Relaxed structures from a DFT study of the gas-phase reaction Ru(EtCp)(dmpd) + Si(NH2)4 → Ru(NHSi(NH2)3)(dmpd) + EtCpH; second reactant: a molecular model of an amino group, surface modeled: silicon nitride, EtCpH: 1-ethylcyclopentadiene, dmpd: 2,4-dimethylpentadienyl

They can include metastable forms and fragments. Learned potentials proposed many of the starting structures.

A free molecule (7 C, 18 H, 4 N, 1 Ru and 1 Si atoms, singlet), relaxed in ωB97X-D3(BJ):
31
pbc="F F F"
Ru -0.298 0.214 0.259
C -2.154 -0.746 0.384
H -2.165 -1.832 0.555
H -2.864 -0.22 1.025
C -1.956 -0.369 -0.989
C -1.889 -1.422 -2.073
H -1.217 -1.128 -2.894
H -1.533 -2.378 -1.66
H -2.89 -1.604 -2.498
C -1.562 0.953 -1.322
H -1.255 1.117 -2.36
C -1.194 1.989 -0.386
C -1.416 1.852 1.015
H -2.378 1.532 1.42
H -0.905 2.592 1.642
C -0.38 3.145 -0.927
H 0.312 3.517 -0.158
H 0.208 2.854 -1.811
H -1.045 3.977 -1.213
N 1.258 0.417 1.441
H 1.403 1.05 2.21
Si 2.133 -0.972 1.071
N 0.947 -1.57 -0.133
H 0.499 -2.452 0.084
H 1.284 -1.616 -1.086
N 3.686 -0.674 0.427
H 3.914 0.212 0.008
H 4.363 -1.394 0.236
N 2.358 -2.246 2.207
H 3.173 -2.209 2.801
H 1.563 -2.588 2.727

The products' complex (14 C, 28 H, 4 N, 1 Ru and 1 Si atoms, singlet), relaxed in ωB97X-D3(BJ):
48
pbc="F F F"
Ru -1.036 -0.458 -0.232
C -2.324 -1.048 -1.865
H -2.041 -0.837 -2.904
H -2.628 -2.081 -1.703
C -2.923 0.047 -1.184
C -3.281 1.295 -1.963
H -2.549 1.5 -2.756
H -3.367 2.187 -1.327
H -4.256 1.137 -2.452
C -3.098 0.096 0.244
H -3.445 1.052 0.65
C -2.626 -0.857 1.184
C -2.069 -2.092 0.725
H -1.551 -2.677 1.491
H -2.622 -2.705 0.012
C -2.595 -0.47 2.643
H -2.47 0.615 2.775
H -3.536 -0.777 3.131
H -1.773 -0.986 3.158
C 4.342 1.789 -0.652
H 4.221 2.456 -1.52
H 5.32 2 -0.191
H 4.379 0.758 -1.041
C 3.206 1.989 0.35
H 3.344 1.328 1.225
H 3.251 3.017 0.753
C 1.829 1.754 -0.2
C 1.466 1.137 -1.341
H 2.153 0.732 -2.089
C -0.015 1.082 -1.455
H -0.493 1.068 -2.437
C -0.551 1.696 -0.302
H -1.491 2.247 -0.299
C 0.597 2.228 0.533
H 0.565 3.335 0.521
N 3.047 -1.583 0.419
H 3.362 -0.729 -0.014
H 3.68 -1.852 1.159
Si 1.354 -1.746 0.722
N 0.555 -1.745 -0.897
H 0.197 -2.651 -1.172
H 1.099 -1.373 -1.664
N 0.389 -0.539 1.32
H 0.169 -0.36 2.284
H 0.592 1.903 1.582
N 1.267 -3.279 1.488
H 1.899 -4.034 1.278
H 0.462 -3.572 2.014
